Relaxed crystal structures

Mg3VPt4 (I4/mmm), relaxed in r2SCAN:
{"group": "I4/mmm", "cell": {"a": 6.477, "c": 5.884}, "sites": [["Mg", "2a", 0, 0, 0], ["Mg", "4c", 0, 0.5, 0], ["V", "2b", 0, 0, 0.5], ["Pt", "8f", 0.25, 0.25, 0.25]]}

MgPt (P4/mmm), relaxed in r2SCAN:
{"group": "P4/mmm", "cell": {"a": 3.207, "c": 3.006}, "sites": [["Pt", "1a", 0, 0, 0], ["Mg", "1d", 0.5, 0.5, 0.5]]}

Na3VPt4 (I-43m), relaxed in PBE:
{"group": "I-43m", "cell": {"a": 6.551}, "sites": [["V", "2a", 0, 0, 0], ["Na", "6b", 0, 0.5, 0.5], ["Pt", "8c", 0.2139, 0.2139, 0.2139]]}

Ba3VPt4 (I-43m), relaxed in r2SCAN:
{"group": "I-43m", "cell": {"a": 7.504}, "sites": [["V", "2a", 0, 0, 0], ["Ba", "6b", 0, 0.5, 0.5], ["Pt", "8c", 0.1961, 0.1961, 0.1961]]}

MgVPt2 (P4/mmm), relaxed in r2SCAN:
{"group": "P4/mmm", "cell": {"a": 2.84, "c": 7.426}, "sites": [["V", "1a", 0, 0, 0], ["Mg", "1b", 0, 0, 0.5], ["Pt", "2h", 0.5, 0.5, 0.2423]]}
